Relaxed surfaces of CoTaHf12Ba14O42 (P3m1)

Miller indices refer to the conventional cell with roughly a = 5.9 Å, c = 33.7 Å. A slab's termination, or an adsorbate's site, needn't be the most stable one. Unless it was free, the lattice is the bulk crystal's, which may come from another functional.

A (0001) slab (14 Ba, 1 Co, 12 Hf, 42 O and 1 Ta atoms), relaxed in r2SCAN+rVV10 with the first 50 atoms held:
70
Lattice="5.8828 0 0 -2.9414 5.0947 0 0 0 48.6375" pbc="T T F"
O 2.941 0.007 13.016
O 1.477 2.544 13.016
O 4.406 2.544 13.016
Ba 0 0 13.084
Hf 0 3.396 14.215
O 0 1.697 15.415
O -1.472 4.246 15.415
O 1.472 4.246 15.415
Ba 2.941 1.698 15.457
Hf 0 0 16.642
O 1.474 0.851 17.824
O 4.409 0.851 17.824
Ba 0 3.396 17.846
O 2.941 3.393 17.824
Hf 2.941 1.698 19.05
O -1.468 2.549 20.231
O 1.468 2.549 20.231
O 0 5.091 20.231
Ba 0 0 20.261
Hf 0 3.396 21.455
O 0 1.695 22.637
O -1.474 4.247 22.637
O 1.474 4.247 22.637
Ba 2.941 1.698 22.669
Hf 0 0 23.862
O 1.474 0.851 25.044
O 4.409 0.851 25.044
O 2.941 3.393 25.044
Ba 0 3.396 25.074
Hf 2.941 1.698 26.27
Ba 0 0 27.481
O -1.467 2.549 27.451
O 1.467 2.549 27.451
O 0 5.091 27.451
Hf 0 3.396 28.674
O 0 1.695 29.858
Ba 2.941 1.698 29.896
O -1.473 4.247 29.858
O 1.473 4.247 29.858
Hf 0 0 31.081
O 1.473 0.85 32.268
O 4.41 0.85 32.268
Ba 0 3.396 32.286
O 2.941 3.394 32.268
Hf 2.941 1.698 33.51
Ba 0 0 34.652
O -1.465 2.551 34.669
O 1.465 2.551 34.669
O 0 5.088 34.669
Hf 0 3.396 35.878
Ba 2.941 1.698 8.202
O 0 1.633 8.392
O -1.527 4.278 8.392
O 1.527 4.278 8.392
Ta 0 0 9.323
Ba 0 3.396 10.459
O 1.453 0.839 10.643
O 4.43 0.839 10.643
O 2.941 3.417 10.643
Hf 2.941 1.698 11.803
O 0 1.736 37.132
O -1.438 4.227 37.132
O 1.438 4.227 37.132
Ba 2.941 1.698 37.488
Hf 0 0 38.171
O 1.352 0.78 39.637
O 4.531 0.78 39.637
Ba 0 3.396 39.575
O 2.941 3.534 39.637
Co 0 0 40.605
